Relaxed surfaces of ScHf5N5 (C2/m)

Miller indices refer to the conventional cell with roughly a = 10.1 Å, b = 4.5 Å, c = 6.4 Å, beta = 108.6°. A slab's termination, or an adsorbate's site, needn't be the most stable one. Unless it was free, the lattice is the bulk crystal's, which may come from another functional.

A (010) slab (25 Hf, 25 N and 5 Sc atoms), relaxed in r2SCAN:
55
Lattice="6.3656 0 0 -3.1366 9.5567 0 0 0 24.0743" pbc="T T F"
N 4.78 1.636 7.423
N -1.551 7.92 7.423
N 1.603 1.632 7.454
N 1.614 4.778 7.456
N 1.626 7.924 7.454
Sc 0 0 7.555
Hf 3.183 0 7.559
Hf 0.055 3.138 7.601
Hf 3.161 3.135 7.616
Hf 0.068 6.422 7.616
Hf 3.174 6.419 7.601
N 0 0 9.768
Hf 1.607 1.586 9.778
Hf 4.792 1.579 9.787
N 0.032 3.141 9.764
N 3.19 3.194 9.777
Hf -1.568 4.778 9.774
Sc 1.614 4.778 9.798
N 0.039 6.363 9.777
N 3.197 6.415 9.764
Hf -1.563 7.978 9.787
Hf 1.622 7.97 9.778
Sc 0 0 12.037
Hf 3.183 0 12.037
N 1.589 1.611 12.037
N 4.793 1.584 12.037
Hf 0.03 3.148 12.037
Hf 3.174 3.16 12.037
N 1.614 4.778 12.037
Hf 0.055 6.397 12.037
Hf 3.199 6.408 12.037
N 1.64 7.946 12.037
N -1.564 7.972 12.037
N 0 0 14.307
Hf 1.607 1.586 14.296
Hf 4.792 1.579 14.287
N 0.032 3.141 14.311
N 3.19 3.194 14.297
Hf -1.568 4.778 14.3
Sc 1.614 4.778 14.276
N 0.039 6.363 14.297
N 3.197 6.415 14.311
Hf -1.563 7.978 14.287
Hf 1.622 7.97 14.296
Sc 0 0 16.52
Hf 3.183 0 16.515
Hf 0.055 3.138 16.473
Hf 3.161 3.135 16.458
Hf 0.068 6.422 16.458
Hf 3.174 6.419 16.473
N 1.603 1.632 16.621
N 1.614 4.778 16.618
N 1.626 7.924 16.621
N 4.78 1.636 16.652
N -1.551 7.92 16.652

A (20-1) slab (15 Hf, 15 N and 3 Sc atoms), relaxed in r2SCAN with the first 11 atoms held:
33
Lattice="4.5372 0 0 2.2686 6.7384 0 0 0 26.327" pbc="T T F"
Sc 0 0 12.047
N 2.269 0 12.047
Hf 2.269 2.243 12.014
N 4.537 2.24 12.041
N 2.269 4.499 12.053
Hf 4.537 4.496 12.08
Hf 4.537 2.244 14.304
Hf 2.269 4.515 14.296
N 4.537 4.516 14.295
N 2.269 6.71 14.313
Hf 4.537 6.712 14.312
N 2.269 4.528 7.441
N 4.537 2.229 7.484
N 4.537 6.719 7.484
Sc 2.269 2.259 7.588
Hf 4.537 4.474 7.598
Hf 2.269 6.73 7.621
Hf 2.269 0.029 9.8
N 4.537 0.034 9.753
N 2.269 2.213 9.782
Hf 4.537 2.254 9.803
Hf 2.269 4.478 9.803
Sc 4.537 4.48 16.521
Hf 2.269 6.726 16.528
Hf 2.269 2.245 16.572
N 4.537 2.245 16.583
N 2.269 4.494 16.575
N 4.537 6.716 16.579
Hf 4.537 2.295 18.715
Hf 2.269 4.411 18.716
Hf 4.537 6.717 18.735
N 2.269 2.243 18.86
N 4.537 4.479 18.863

A (201) slab (40 Hf, 40 N and 8 Sc atoms), relaxed in r2SCAN:
88
Lattice="9.0743 0 0 -2.2686 9.3013 0 0 0 28.0808" pbc="T T F"
Hf -0.003 3.056 7.588
N 0.001 4.998 7.989
N 4.534 5.12 8.097
Hf 2.388 5.067 8.179
Hf 6.684 5.07 8.177
N 2.261 7.131 8.544
N 6.815 7.141 8.531
Hf 0.003 7.112 8.747
Hf 4.535 7.206 8.735
N 2.285 0.009 9.121
N 6.788 0.032 9.101
Sc -2.243 9.235 9.177
Sc 2.249 9.251 9.201
Hf 2.309 2.117 9.635
Hf 6.761 2.124 9.638
N -0.002 2.223 9.583
N 4.535 2.161 9.716
Hf 4.537 4.298 10.185
Hf 0.001 4.404 10.241
N 2.298 4.377 10.185
N 6.776 4.378 10.187
Hf 2.261 6.608 10.832
Hf 6.814 6.614 10.816
N 2.268 8.788 11.321
N 6.805 8.805 11.313
Hf 0.001 8.788 11.357
Hf 4.535 8.779 11.352
Hf 0 1.686 11.749
N 2.26 1.669 11.779
N 6.813 1.668 11.779
Hf 4.536 1.633 11.876
Sc 2.274 3.845 12.374
N 4.538 3.843 12.381
Sc 6.801 3.844 12.37
N 0 3.85 12.406
Hf 0.002 6.04 12.979
N 2.274 6.024 13.007
Hf 4.535 6.033 12.98
N 6.801 6.031 13.002
N -0.015 8.221 13.536
Hf 2.266 8.21 13.502
N 4.553 8.215 13.535
Hf 6.809 8.201 13.493
Hf 2.255 1.115 14.048
Hf 6.819 1.104 14.033
N 2.253 3.305 14.546
N 6.821 3.299 14.544
Hf -0.003 3.319 14.588
Hf 4.54 3.309 14.579
N 0.005 5.489 15.079
Hf 2.271 5.487 15.1
N 4.532 5.496 15.074
Hf 6.804 5.48 15.102
Sc 0.005 7.676 15.711
N 2.268 7.676 15.7
Sc 4.532 7.675 15.707
N 6.806 7.67 15.675
Hf 4.538 0.586 16.205
Hf 0 0.533 16.332
N 6.814 0.55 16.301
N 2.261 0.551 16.302
Hf 2.271 2.741 16.729
Hf 6.805 2.732 16.724
N 0.001 2.715 16.768
N 4.537 2.732 16.76
Hf 4.545 4.912 17.249
Hf -0.008 4.906 17.264
Hf 6.805 7.115 17.84
N 0.03 7.142 17.894
N 4.508 7.143 17.896
Hf 2.268 7.222 17.896
Hf 2.313 0.094 18.443
N 4.539 0.057 18.364
Hf 6.765 0.102 18.446
N -2.266 9.297 18.498
Sc -0.025 2.285 18.904
Sc 4.557 2.269 18.88
N 2.286 2.187 18.98
N 6.79 2.21 18.96
Hf 2.271 4.314 19.346
Hf 6.802 4.408 19.334
N -0.009 4.379 19.55
N 4.545 4.388 19.537
Hf 0.122 6.45 19.903
Hf 4.418 6.453 19.902
N 2.272 6.399 19.984
N 6.805 6.522 20.092
Hf 6.809 8.464 20.493
